Relaxed structures from a DFT study of one Cl2 molecule in organosilicate glass (SiCOH) with one methyl group to three Si (modelled as Si30C10O55H30)

They can include metastable forms, forms that only their symmetry keeps from distorting, and reference structures, such as a clean host or a free molecule. Many lattices were held, and may come from another functional. Learned potentials proposed many of the starting structures, and made any amorphous part.

A cell of the film with one added Cl2 (10 C, 2 Cl, 30 H, 55 O and 30 Si atoms), relaxed in r2SCAN+rVV10:
127
Lattice="11.9381 -0.1924 -0.2767 -0.1928 12.2302 -0.2485 -0.2786 -0.251 11.684" pbc="T T T"
Si 3.579 7.662 -0.198
C 9.148 9.745 -0.241
O 3.038 9.187 -0.087
O 5.825 3.082 0
O 1.321 11.146 -0.015
O 3.382 4.149 0.078
O 0.792 4.571 0.102
O 2.427 6.612 0.211
Si 7.444 10.227 0.23
Si 4.26 2.807 0.319
H -0.012 1.542 0.399
H 9.793 9.786 0.639
Si 2.211 5.076 0.719
O 10.34 5.082 0.684
O 4.858 7.415 0.739
O 7.745 4.683 0.824
O 7.425 11.654 1.036
H 1.485 2.034 1.196
O 6.832 9.115 1.247
C 0.597 1.407 1.296
Si 0.884 11.894 1.35
H 11.662 7.656 1.6
H 9.489 2.184 1.674
Si 9.13 4.631 1.673
O 11.595 10.833 1.707
O 4.159 2.461 1.923
Si 5.809 8.037 1.864
H 0.031 1.778 2.157
H 1.383 8.357 2.244
C 9.471 2.989 2.417
O 6.637 6.84 2.529
O 2.084 11.861 2.476
Si 6.876 -0.117 2.636
O 6.5 1.443 2.562
C 2.196 4.983 2.558
C 0.366 8.292 2.647
O 5.299 11.286 2.62
H 10.443 3.01 2.921
H 2.05 3.952 2.897
O 8.987 5.731 2.873
Si 11.682 9.74 2.913
H 3.145 5.343 2.974
H 1.391 5.598 2.972
O 4.876 8.714 3.005
Si 5.25 2.319 3.097
H 8.715 2.729 3.164
O 5.855 3.757 3.538
H 0.395 7.615 3.508
O 10.164 9.625 3.46
Si 7.782 6.522 3.61
Si 4.868 10.159 3.712
O 7.633 11.854 3.683
Si 2.107 11.395 4.035
O 8.346 7.878 4.26
O 3.402 10.455 4.286
O 0.749 10.566 4.33
O 4.59 1.653 4.416
Si 9.406 8.993 4.729
O 7.111 5.662 4.808
O 5.977 10.196 4.906
Cl 10.741 0.88 5.043
Si 6.25 4.319 5.003
Si 7.325 11.095 5.083
H 10.144 5.232 5.238
O 2.429 0.443 5.284
O 8.592 10.182 5.463
Si 3.729 1.29 5.738
O 10.501 8.373 5.721
Cl -0.06 2.632 5.787
O 7.184 3.203 5.769
O 4.87 4.621 5.814
C 10.083 5.58 6.275
O 7.272 -0.078 6.522
O 3.294 2.635 6.531
H 9.029 5.741 6.524
O 0.697 7.077 6.454
Si 11.047 7.11 6.566
O 4.641 0.375 6.716
Si 3.728 4.153 6.879
H 10.451 4.771 6.917
O 2.386 5.065 6.851
H 7.412 9.009 7.271
Si 7.401 3.068 7.379
Si 1.869 6.503 7.415
Si 6.058 0.389 7.495
O 3.164 7.487 7.452
O 6.389 1.914 7.932
O 8.885 2.754 7.947
O 6.991 4.526 7.943
O 10.967 7.542 8.14
H 8.489 10.026 8.237
O 5.596 6.678 8.279
C 7.624 9.359 8.284
H 2.202 9.673 8.33
O 4.391 4.307 8.362
O 5.802 11.633 8.517
Si 4.34 7.672 8.556
O 4.831 9.196 8.566
Si 5.744 5.138 8.758
H 1.176 11.029 8.793
O 1.212 6.416 8.912
H 7.908 8.477 8.867
Si 6.11 10.105 9.012
C 2.027 10.415 9.113
H 2.905 11.062 9.161
H 8.758 0.165 9.43
H 10.501 0.481 9.43
Si 9.167 2.55 9.564
Si -0.019 7.237 9.632
C 9.547 0.78 9.876
H 3.661 1.417 9.897
O 10.366 3.531 10.045
O 3.746 7.172 9.963
O 6.079 5.001 10.329
O 11.092 6.057 10.317
O 7.809 2.966 10.36
O 0.445 8.525 10.483
O 6.174 10.13 10.634
Si 1.575 9.684 10.739
H 9.307 10.154 10.688
H 9.573 0.558 10.948
C 3.435 1.167 10.941
H 2.368 0.947 11.01
Si 10.989 4.629 11.062
H 8.891 8.471 11.051
H 3.994 0.258 11.194
Si 6.731 3.807 11.225

A cell of the film with one added Cl2 (10 C, 2 Cl, 30 H, 55 O and 30 Si atoms), relaxed in r2SCAN+rVV10:
127
Lattice="11.9381 -0.1924 -0.2767 -0.1928 12.2302 -0.2485 -0.2786 -0.251 11.684" pbc="T T T"
Si 3.562 7.652 -0.218
C 9.133 9.703 -0.226
O 3.014 9.174 -0.114
O 5.812 3.101 0.01
O 1.286 11.116 -0.027
O 3.359 4.133 0.068
O 0.772 4.557 0.145
O 2.405 6.599 0.166
Si 7.433 10.203 0.238
H 0.136 1.555 0.265
Si 4.253 2.806 0.332
Si 2.205 5.076 0.715
O 10.316 5.099 0.681
H 9.772 9.729 0.659
O 7.72 4.713 0.836
O 4.818 7.402 0.751
O 7.427 11.628 1.047
C 0.612 1.408 1.238
O 6.803 9.093 1.247
H 1.503 2.039 1.274
Si 0.87 11.893 1.328
H 11.712 7.694 1.566
H 9.459 2.215 1.679
Si 9.11 4.658 1.676
O 11.57 10.865 1.71
O 4.158 2.484 1.942
Si 5.772 8.026 1.872
H -0.071 1.769 2.013
H 1.419 8.422 2.238
C 9.446 3.015 2.427
O 6.496 1.436 2.54
O 2.075 11.854 2.451
Si 6.871 -0.123 2.636
C 2.24 5.026 2.555
O 6.589 6.827 2.551
C 0.397 8.332 2.626
O 5.292 11.284 2.621
H 10.419 3.03 2.929
H 2.079 4.007 2.921
H 3.209 5.37 2.936
O 8.974 5.77 2.866
Si 11.677 9.762 2.906
H 1.463 5.67 2.978
O 4.844 8.717 3.008
Si 5.265 2.324 3.1
H 8.686 2.758 3.17
O 5.897 3.75 3.542
H 0.428 7.646 3.48
O 10.164 9.606 3.455
Si 7.758 6.534 3.613
Si 4.858 10.162 3.715
O 7.62 11.864 3.689
Si 2.101 11.413 4.019
O 8.298 7.908 4.248
O 3.394 10.474 4.29
O 0.734 10.601 4.326
O 4.617 1.661 4.427
Si 9.393 8.987 4.72
O 7.13 5.659 4.823
O 5.979 10.188 4.899
Si 6.277 4.31 5.013
H 10.211 5.23 5.13
Si 7.32 11.098 5.083
O 2.427 0.474 5.248
O 8.601 10.192 5.464
Si 3.73 1.298 5.734
O 10.469 8.336 5.71
O 7.21 3.2 5.787
O 4.889 4.607 5.809
C 10.157 5.512 6.187
O 0.715 7.1 6.434
O 7.257 -0.088 6.531
O 3.29 2.641 6.528
H 9.102 5.604 6.463
Si 11.054 7.074 6.532
Cl 10.782 -0.116 6.709
O 4.625 0.372 6.717
H 10.583 4.691 6.777
O 2.409 5.084 6.828
Si 3.738 4.158 6.871
H 7.423 9.037 7.273
Si 7.405 3.057 7.4
Si 1.882 6.515 7.394
O 3.173 7.504 7.443
Si 6.042 0.386 7.499
Cl 0.109 1.475 7.622
O 6.37 1.914 7.931
O 8.877 2.717 7.985
O 6.998 4.519 7.957
O 10.941 7.473 8.112
H 8.49 10.063 8.243
O 5.604 6.679 8.26
C 7.633 9.386 8.288
H 2.188 9.688 8.308
O 4.395 4.311 8.355
Si 4.35 7.675 8.546
O 5.787 11.639 8.528
O 4.839 9.199 8.561
Si 5.746 5.144 8.756
H 1.174 11.051 8.783
O 1.219 6.409 8.887
H 7.928 8.504 8.865
Si 6.11 10.113 9.017
C 2.016 10.422 9.1
H 2.901 11.058 9.163
H 8.676 0.153 9.579
H 10.428 0.415 9.6
Si 9.151 2.532 9.606
Si -0.026 7.209 9.605
H 3.666 1.382 9.926
C 9.477 0.769 10.005
O 3.764 7.168 9.952
O 10.364 3.505 10.07
O 6.062 5.022 10.333
O 11.104 6.031 10.307
O 7.795 2.996 10.378
O 0.423 8.516 10.437
O 6.169 10.125 10.639
Si 1.55 9.671 10.713
H 9.306 10.113 10.713
H 2.38 0.916 11.045
C 3.445 1.144 10.974
H 9.474 0.61 11.089
Si 10.98 4.617 11.073
H 8.867 8.432 11.059
H 4.013 0.244 11.237
Si 6.712 3.832 11.236

A cell of the film with one added Cl2 (10 C, 2 Cl, 30 H, 55 O and 30 Si atoms), relaxed in r2SCAN+rVV10:
127
Lattice="11.9381 -0.1924 -0.2767 -0.1928 12.2302 -0.2485 -0.2786 -0.251 11.684" pbc="T T T"
Si 3.567 7.642 -0.204
C 9.136 9.703 -0.225
O 3.017 9.161 -0.076
O 0.793 4.541 -0.045
O 1.299 11.12 -0.009
O 3.342 4.076 0.069
O 5.852 3.235 0.227
O 2.423 6.573 0.18
Si 7.433 10.191 0.24
H 0.013 1.528 0.312
Si 4.301 2.811 0.403
O 7.901 4.81 0.712
Si 2.177 5.036 0.665
O 4.835 7.39 0.746
H 9.768 9.713 0.665
O 10.496 5.152 0.809
O 7.411 11.621 1.039
H 1.534 2.011 1.061
C 0.626 1.422 1.21
O 6.816 9.081 1.257
Si 0.867 11.91 1.333
H 9.521 2.234 1.598
H 11.706 7.712 1.568
Si 9.2 4.686 1.679
O 11.557 10.896 1.714
Si 5.789 8.005 1.873
O 4.12 2.471 2.001
H 0.085 1.863 2.053
H 1.41 8.467 2.21
C 9.439 3.002 2.375
O 6.471 1.417 2.541
C 2.066 4.944 2.499
O 6.611 6.794 2.529
O 2.066 11.874 2.459
Si 6.852 -0.142 2.631
C 0.397 8.363 2.616
O 5.277 11.256 2.608
H 1.912 3.913 2.833
H 1.234 5.554 2.864
O 8.991 5.741 2.905
Si 11.66 9.783 2.904
H 8.599 2.727 3.02
H 10.351 2.972 2.982
H 2.987 5.313 2.964
O 4.863 8.686 3.018
Si 5.256 2.306 3.131
H 0.455 7.678 3.47
O 10.148 9.617 3.451
O 5.887 3.737 3.557
Si 7.762 6.519 3.616
Si 4.846 10.139 3.709
O 7.601 11.846 3.684
Si 2.094 11.41 4.019
O 8.293 7.903 4.232
O 3.371 10.444 4.265
O 0.712 10.622 4.331
O 4.645 1.627 4.467
Si 9.378 8.99 4.714
O 7.114 5.662 4.828
O 5.949 10.19 4.908
Si 6.264 4.311 5.024
Si 7.301 11.087 5.083
H 10.176 5.187 5.225
O 2.432 0.461 5.259
O 8.571 10.175 5.462
O 10.46 8.331 5.694
Si 3.733 1.28 5.76
O 7.205 3.204 5.792
O 4.877 4.609 5.821
C 10.124 5.521 6.266
O 0.693 7.088 6.438
O 7.242 -0.088 6.523
O 3.297 2.634 6.53
H 9.07 5.638 6.537
Si 11.038 7.087 6.545
O 4.601 0.342 6.757
O 2.396 5.081 6.831
Si 3.724 4.152 6.88
H 10.54 4.725 6.894
H 7.418 9.009 7.272
Si 7.383 3.055 7.404
Si 1.861 6.507 7.401
Si 6.036 0.372 7.507
O 3.147 7.504 7.452
Cl 0.489 1.418 7.679
O 6.348 1.907 7.922
O 8.852 2.725 8
O 6.977 4.517 7.962
O 10.946 7.529 8.115
O 5.58 6.675 8.263
C 7.626 9.342 8.292
H 2.223 9.721 8.333
H 8.498 9.999 8.261
O 4.374 4.306 8.368
Si 4.331 7.674 8.548
O 5.814 11.624 8.537
O 4.83 9.195 8.558
Si 5.726 5.14 8.761
H 1.228 11.088 8.833
O 1.193 6.407 8.894
H 7.896 8.447 8.863
Si 6.113 10.091 9.019
C 2.06 10.441 9.138
Cl 0.982 2.645 9.163
H 2.952 11.067 9.213
H 8.788 0.149 9.476
H 10.514 0.528 9.575
Si 9.085 2.541 9.626
Si -0.034 7.238 9.608
C 9.527 0.792 9.968
H 3.853 1.388 9.971
O 3.745 7.173 9.957
O 10.183 3.606 10.154
O 6.047 5.018 10.335
O 11.068 6.084 10.314
O 7.674 2.895 10.36
O 0.443 8.531 10.444
O 6.166 10.095 10.641
Si 1.574 9.676 10.737
H 9.312 10.129 10.729
H 9.498 0.571 11.04
C 3.672 1.114 11.017
H 8.874 8.44 11.041
H 2.642 0.759 11.092
Si 10.969 4.667 11.079
H 4.345 0.286 11.269
Si 6.735 3.865 11.254

A cell of the film with one added Cl2 (10 C, 2 Cl, 30 H, 55 O and 30 Si atoms), relaxed in r2SCAN+rVV10:
127
Lattice="11.9381 -0.1924 -0.2767 -0.1928 12.2302 -0.2485 -0.2786 -0.251 11.684" pbc="T T T"
Si 3.57 7.636 -0.184
C 9.138 9.691 -0.206
O 3.02 9.158 -0.076
O 5.815 3.062 0.011
O 1.291 11.105 0.004
O 3.372 4.12 0.089
O 0.784 4.535 0.154
O 2.411 6.583 0.197
H 0.072 1.539 0.327
Si 4.255 2.784 0.346
Si 7.437 10.192 0.254
O 10.324 5.043 0.705
Si 2.211 5.055 0.735
H 9.775 9.717 0.681
O 4.826 7.383 0.783
O 7.73 4.646 0.864
O 7.422 11.619 1.057
C 0.6 1.396 1.273
H 1.493 2.024 1.256
O 6.806 9.083 1.264
Si 0.866 11.882 1.358
H 11.718 7.677 1.604
H 9.477 2.158 1.738
Si 9.12 4.607 1.704
O 11.568 10.848 1.734
Si 5.786 8.012 1.897
O 4.161 2.466 1.957
H -0.038 1.764 2.082
H 1.423 8.418 2.266
C 9.464 2.97 2.473
O 2.069 11.854 2.48
Si 6.863 -0.141 2.647
O 6.496 1.422 2.558
C 2.23 4.998 2.575
O 6.615 6.814 2.564
O 5.283 11.267 2.628
C 0.404 8.323 2.66
H 2.091 3.974 2.937
O 8.979 5.72 2.89
Si 11.676 9.752 2.936
H 10.44 3.002 2.971
H 3.185 5.365 2.968
H 1.432 5.62 2.991
O 4.861 8.7 3.037
Si 5.264 2.309 3.118
H 8.704 2.727 3.223
H 0.445 7.64 3.517
O 10.165 9.595 3.485
O 5.892 3.736 3.56
Si 7.774 6.506 3.633
Si 4.854 10.15 3.732
O 7.612 11.84 3.697
Si 2.099 11.404 4.045
O 8.334 7.867 4.27
O 3.386 10.455 4.299
O 4.615 1.645 4.444
O 0.731 10.595 4.354
O 7.128 5.643 4.841
Si 9.398 8.974 4.751
O 5.962 10.194 4.926
Si 6.272 4.296 5.031
Cl 10.651 0.955 5.147
Si 7.319 11.084 5.099
H 10.215 5.221 5.174
O 2.431 0.46 5.28
O 8.577 10.159 5.478
O 10.48 8.338 5.749
Si 3.737 1.286 5.756
O 7.209 3.184 5.8
O 4.889 4.595 5.833
C 10.156 5.511 6.228
O 7.27 -0.09 6.542
H 9.099 5.609 6.498
O 0.717 7.088 6.473
O 3.298 2.627 6.551
Si 11.057 7.072 6.57
O 4.635 0.359 6.736
Cl 11.364 0.086 6.778
H 10.576 4.693 6.825
Si 3.741 4.143 6.899
O 2.413 5.07 6.861
H 7.423 9 7.292
Si 7.411 3.042 7.411
Si 1.884 6.499 7.431
Si 6.055 0.373 7.513
O 3.176 7.486 7.479
O 6.381 1.899 7.953
O 8.888 2.707 7.989
O 7.008 4.504 7.974
O 10.948 7.47 8.151
H 8.496 10.032 8.244
O 5.611 6.662 8.296
C 7.638 9.357 8.302
H 2.186 9.667 8.342
O 4.405 4.294 8.382
O 5.802 11.62 8.538
Si 4.356 7.657 8.578
O 4.843 9.182 8.585
Si 5.758 5.123 8.781
H 1.176 11.03 8.825
O 1.221 6.395 8.925
H 7.934 8.48 8.887
Si 6.119 10.094 9.031
C 2.018 10.398 9.136
H 2.903 11.036 9.197
H 8.738 0.123 9.506
H 10.481 0.421 9.589
Si 9.163 2.511 9.607
Si -0.024 7.193 9.643
H 3.652 1.362 9.943
C 9.51 0.744 9.975
O 3.771 7.154 9.987
O 10.374 3.482 10.079
O 11.101 6.011 10.339
O 7.807 2.955 10.39
O 6.085 4.99 10.355
O 0.426 8.496 10.483
O 6.177 10.11 10.652
H 9.313 10.1 10.733
Si 1.555 9.652 10.753
C 3.435 1.124 10.992
H 9.477 0.556 11.053
H 2.37 0.897 11.07
Si 10.987 4.589 11.091
H 8.871 8.42 11.08
H 4.003 0.224 11.254
Si 6.724 3.789 11.251

A cell of the film with one added Cl2 (10 C, 2 Cl, 30 H, 55 O and 30 Si atoms), relaxed in r2SCAN+rVV10:
127
Lattice="11.9381 -0.1924 -0.2767 -0.1928 12.2302 -0.2485 -0.2786 -0.251 11.684" pbc="T T T"
O 5.83 2.898 -0.022
Si 3.673 7.624 0.04
O 0.858 4.674 0.13
O 3.384 3.99 0.217
O 3.029 9.11 0.195
Si 7.739 10.387 0.183
O 1.156 10.931 0.209
H 10.099 9.801 0.324
Si 4.29 2.659 0.434
C 0.212 1.355 0.577
H 11.112 1.388 0.554
O 5.175 7.564 0.613
O 10.326 4.897 0.72
O 2.711 6.51 0.692
H 0.817 2.207 0.899
Si 2.266 4.956 0.902
O 7.732 4.451 0.961
O 7.863 11.809 1.016
O 7.19 9.239 1.207
Si 0.573 12.068 1.198
H 11.309 7.964 1.558
O 11.308 11.139 1.745
Si 9.154 4.46 1.759
Si 6.084 8.206 1.766
H 9.501 2.018 1.884
O 4.325 2.384 2.049
H 1.086 8.536 2.081
O 5.588 11.483 2.249
Si 7.191 0.054 2.545
O 1.905 0.262 2.547
O 6.824 7.004 2.523
O 6.808 1.625 2.572
C 9.617 2.871 2.56
C 0.1 8.543 2.556
C 2.076 4.647 2.708
O 5.058 8.958 2.762
H 10.667 2.915 2.871
H 1.821 3.604 2.922
O 9.016 5.6 2.916
Si 11.573 10.018 2.908
H 1.289 5.287 3.125
Si 5.482 2.357 3.163
H 3.01 4.876 3.235
Si 4.924 10.46 3.316
H 9.008 2.676 3.447
H 0.142 7.844 3.402
O 3.402 10.887 3.49
O 5.903 3.854 3.615
Si 7.913 6.551 3.612
O 10.192 9.93 3.73
Si 2.077 11.773 3.708
O 7.761 11.939 3.691
O 0.828 10.83 4.121
O 8.659 7.83 4.216
O 4.924 1.603 4.492
O 5.785 10.534 4.698
O 7.143 5.802 4.828
Cl 2.941 8.283 4.878
Si 9.421 9.09 4.853
Si 7.238 11.187 5.031
O 2.544 0.65 5.109
Si 6.282 4.465 5.067
H 10.13 5.416 5.366
O 8.318 10.085 5.487
Si 3.857 1.377 5.697
O 7.194 3.345 5.85
O 4.913 4.821 5.875
O 10.478 8.566 5.95
Cl 2.857 9.78 6.168
O 3.415 2.754 6.417
C 10.055 5.742 6.408
O 7.223 -0.026 6.513
H 8.999 5.893 6.649
O 0.677 7.171 6.628
Si 11.034 7.26 6.733
O 4.584 0.439 6.798
Si 3.759 4.259 6.887
O 2.371 5.101 6.875
H 10.423 4.922 7.037
H 7.169 8.935 7.283
Si 6.032 0.417 7.523
Si 7.398 3.133 7.451
Si 1.827 6.482 7.548
O 3.15 7.411 7.702
O 6.409 1.936 7.968
O 8.898 2.829 7.984
O 6.976 4.565 8.072
H 8.37 9.891 8.16
O 10.993 7.651 8.322
C 7.475 9.275 8.276
O 4.376 4.341 8.399
O 5.747 11.608 8.501
O 5.576 6.701 8.584
H 2.088 9.466 8.603
Si 4.276 7.641 8.836
H 7.744 8.381 8.846
Si 5.721 5.123 8.912
O 4.748 9.177 8.938
O 1.113 6.28 9.008
H 1.009 10.781 9.047
Si 6.076 10.124 9.108
H 8.572 0.179 9.188
H 10.333 0.319 9.23
C 1.9 10.223 9.364
H 2.748 10.91 9.376
Si 9.186 2.48 9.574
C 9.409 0.662 9.705
Si -0.072 7.129 9.765
H 3.562 1.159 10.093
O 10.46 3.326 10.128
O 3.55 7.083 10.155
O 10.926 5.918 10.305
O 7.862 2.919 10.413
H 9.472 10.227 10.418
O 6.051 4.883 10.472
H 9.397 0.327 10.745
O 6.352 10.345 10.694
O 0.471 8.255 10.783
H 8.983 8.57 10.795
Si 1.514 9.498 11.006
Si 10.992 4.514 11.104
H 0.009 1.038 11.174
C 3.41 0.968 11.162
C 9.079 9.58 11.208
H 2.354 0.747 11.315
Si 6.739 3.663 11.306
H 3.995 0.08 11.432

A cell of the film with one added Cl2 (10 C, 2 Cl, 30 H, 55 O and 30 Si atoms), relaxed in r2SCAN+rVV10:
127
Lattice="11.9381 -0.1924 -0.2767 -0.1928 12.2302 -0.2485 -0.2786 -0.251 11.684" pbc="T T T"
Si 3.624 7.6 -0.223
C 9.191 9.658 -0.249
O 3.075 9.121 -0.113
O 5.873 3.036 -0.008
O 1.346 11.061 -0.033
O 3.426 4.081 0.062
O 0.838 4.501 0.131
H 0.22 1.487 0.192
O 2.472 6.544 0.172
Si 7.493 10.162 0.216
Si 4.313 2.748 0.319
H 9.829 9.672 0.637
Si 2.268 5.018 0.71
O 10.375 5.015 0.672
O 4.894 7.353 0.727
O 7.774 4.65 0.833
O 7.483 11.593 1.017
C 0.635 1.351 1.194
O 6.867 9.057 1.234
H 1.509 2.001 1.284
Si 0.912 11.846 1.311
H 11.834 1.507 1.645
H 9.483 2.149 1.706
Si 9.165 4.596 1.673
O 11.621 10.806 1.695
O 4.216 2.423 1.928
H -0.164 7.825 1.851
Si 5.837 7.986 1.853
H 1.479 8.372 2.236
C 9.488 2.959 2.444
O 2.113 11.834 2.438
O 6.559 1.396 2.532
C 2.291 4.96 2.55
O 6.655 6.794 2.542
Si 6.929 -0.166 2.61
C 0.46 8.28 2.629
O 5.348 11.244 2.589
H 10.463 2.962 2.943
H 2.148 3.936 2.912
H 3.25 5.322 2.94
O 9.033 5.721 2.852
H 1.498 5.586 2.969
O 4.894 8.679 2.977
Si 5.32 2.274 3.09
H 8.728 2.721 3.194
Si -0.205 9.904 3.175
O 5.939 3.705 3.533
H 0.498 7.601 3.489
O 10.222 9.554 3.452
Si 7.82 6.488 3.602
Si 4.908 10.123 3.683
O 7.68 11.809 3.661
Si 2.15 11.379 4.002
O 8.366 7.853 4.249
O 3.446 10.441 4.256
O 0.789 10.558 4.313
O 4.673 1.606 4.416
Si 9.45 8.943 4.718
O 7.184 5.611 4.806
O 6.026 10.145 4.871
Si 6.325 4.266 5.002
Si 7.368 11.053 5.057
O 2.477 0.433 5.239
H 10.237 5.19 5.152
O 8.647 10.149 5.448
Si 3.782 1.253 5.723
O 10.522 8.306 5.723
O 7.259 3.156 5.776
O 4.941 4.57 5.802
C 10.187 5.483 6.205
O 0.757 7.05 6.435
O 7.299 -0.127 6.498
O 3.345 2.599 6.512
H 9.133 5.591 6.482
Si 11.1 7.037 6.541
Cl 10.831 -0.201 6.682
O 4.67 0.327 6.713
H 10.602 4.662 6.802
O 2.459 5.037 6.82
Si 3.79 4.115 6.861
H 7.469 8.973 7.252
Si 7.457 3.01 7.388
Si 1.929 6.465 7.391
O 3.22 7.453 7.435
Si 6.094 0.339 7.481
Cl 0.168 1.381 7.592
O 6.427 1.863 7.922
O 8.932 2.675 7.969
O 7.05 4.47 7.951
O 10.997 7.436 8.122
H 8.544 9.992 8.22
O 4.446 4.262 8.348
O 5.653 6.629 8.257
C 7.682 9.32 8.266
H 2.231 9.613 8.304
Si 4.399 7.624 8.537
O 4.888 9.148 8.549
O 5.85 11.583 8.504
Si 5.798 5.092 8.751
H 7.972 8.436 8.843
H 1.204 10.967 8.776
O 1.27 6.354 8.885
Si 6.165 10.058 8.997
C 2.055 10.35 9.092
H 2.933 10.998 9.143
H 8.703 0.105 9.543
H 10.459 0.34 9.587
Si 9.208 2.477 9.588
Si 0.027 7.151 9.611
H 3.711 1.331 9.91
O 3.808 7.118 9.942
C 9.507 0.708 9.98
O 10.434 3.431 10.058
O 6.115 4.968 10.327
O 11.153 5.964 10.299
O 7.86 2.956 10.364
O 0.48 8.448 10.457
O 6.227 10.075 10.618
Si 1.606 9.609 10.714
H 9.369 10.072 10.695
H 2.429 0.867 11.036
C 3.495 1.091 10.958
H 8.919 8.39 11.027
H 9.488 0.548 11.064
Si 11.041 4.547 11.063
H 4.06 0.188 11.216
Si 6.77 3.777 11.226

A cell of the film with one added Cl2 (10 C, 2 Cl, 30 H, 55 O and 30 Si atoms), relaxed in r2SCAN+rVV10:
127
Lattice="12.0068 0.1741 -0.2064 0.1736 11.9403 -0.0098 -0.2065 -0.0116 12.2432" pbc="T T T"
H 2.849 0.488 0.05
O 8.921 1.932 -0.013
H 2.794 9.419 0.045
C 11.248 0.304 0.131
O 6.77 3.462 0.221
O 8.808 8.644 0.196
O 8.753 11.267 0.259
H 11.878 1.169 0.356
Si 8.36 3.394 0.422
O 6.522 9.97 0.381
Si 3.109 4.957 0.485
H 11.853 11.363 0.607
Si 9.522 0.578 0.672
Si 8.069 9.927 0.845
Si 5.059 9.53 0.919
O 3.527 6.28 1.303
O 2.47 3.901 1.536
O 5.303 8.132 1.716
O 8.722 3.683 1.957
O 4.576 10.62 2.038
O 9.414 0.742 2.292
H 1.663 0.937 2.284
O 4.385 2.278 2.302
Si 4.51 6.915 2.402
O 8.231 9.849 2.458
O 6.816 1.235 2.743
Si 2.953 2.955 2.757
O 5.606 5.834 2.901
H 11.546 9.021 2.982
C 1.685 1.671 3.098
H 0.682 2.096 3.197
Si 8.297 1.026 3.418
Si 5.382 1.616 3.393
H 11.295 4.151 3.366
H 0.509 10.29 3.547
Si 8.877 3.845 3.562
H 10.466 5.682 3.643
Si 4.785 10.721 3.64
O 3.637 7.44 3.655
C 11.751 9.786 3.738
C 10.49 4.625 3.936
H 10.839 10.369 3.892
O 4.631 0.335 4.034
H 1.921 1.139 4.026
Si 7.805 10.183 3.982
O 3.288 3.826 4.116
O 7.643 4.702 4.132
O 6.195 10.065 4.105
O 8.721 2.352 4.224
Si 6.39 5.669 4.312
O 3.575 9.981 4.406
O 8.344 11.67 4.378
O 5.566 2.634 4.638
O 6.951 7.086 4.803
H 11.11 2.1 4.867
Si 3.35 8.441 4.889
H 11.878 0.513 5.029
H 10.744 4.58 4.997
O 8.463 9.17 5.05
Si 4.492 3.712 5.215
O 5.316 5.093 5.392
O 1.832 8.272 5.368
C 11.26 1.257 5.541
Si 0.328 8.86 5.515
H 10.287 0.805 5.748
O 11.42 7.758 5.737
Si 7.81 7.928 5.871
O 4.353 8.119 6.097
O 9.006 7.077 6.533
O 3.923 3.266 6.651
O 0.313 9.99 6.696
Si 10.578 7.054 6.912
O 1.551 2.203 6.95
O 6.809 8.421 7.028
O 3.677 0.639 7.071
O 11.022 5.502 7.107
Si 0.081 1.588 7.293
Si 3.09 2.121 7.422
Si 5.232 8.629 7.362
Cl 7.973 0.786 7.614
O 5.038 10.238 7.564
O 11.284 2.94 7.885
O 2.501 10.53 8.079
Si 0.886 10.628 8.065
Si 3.935 11.293 8.055
O 0.264 0.245 8.234
O 10.82 7.877 8.286
Si 11.169 4.474 8.362
H 4.733 6.587 8.555
H 8.246 9.306 8.724
C 4.694 7.649 8.815
O 3.204 2.33 9.025
H 5.26 4.385 9.034
H 3.654 7.891 9.061
O 9.862 4.664 9.316
O 0.33 9.756 9.312
H 6.895 3.817 9.389
O 0.473 4.747 9.434
Cl 8.329 1.281 9.514
Si 11.636 8.539 9.524
O 4.289 11.857 9.539
H 5.309 7.803 9.705
C 6.038 4.359 9.804
C 7.986 9.456 9.773
H 6.913 9.283 9.883
H 6.358 5.385 10.011
H 8.169 10.506 10.023
Si 3.67 1.334 10.25
O 0.742 7.288 10.23
O 8.84 6.808 10.543
Si 9.661 5.43 10.739
Si 0.557 5.744 10.721
O 10.578 8.818 10.708
Si 9.001 8.4 10.871
H 1.474 0.501 10.954
O 4.942 2.004 10.988
H 3.671 10.156 11.099
Si 5.416 3.527 11.319
O 11.151 5.772 11.313
H 3.676 8.401 11.338
H 11.243 12.065 11.282
C 2.293 1.051 11.428
O 1.778 5.343 11.656
H 1.894 2.003 11.796
O 8.873 4.486 11.751
C 3.59 9.364 11.847
O 4.156 4.337 11.945
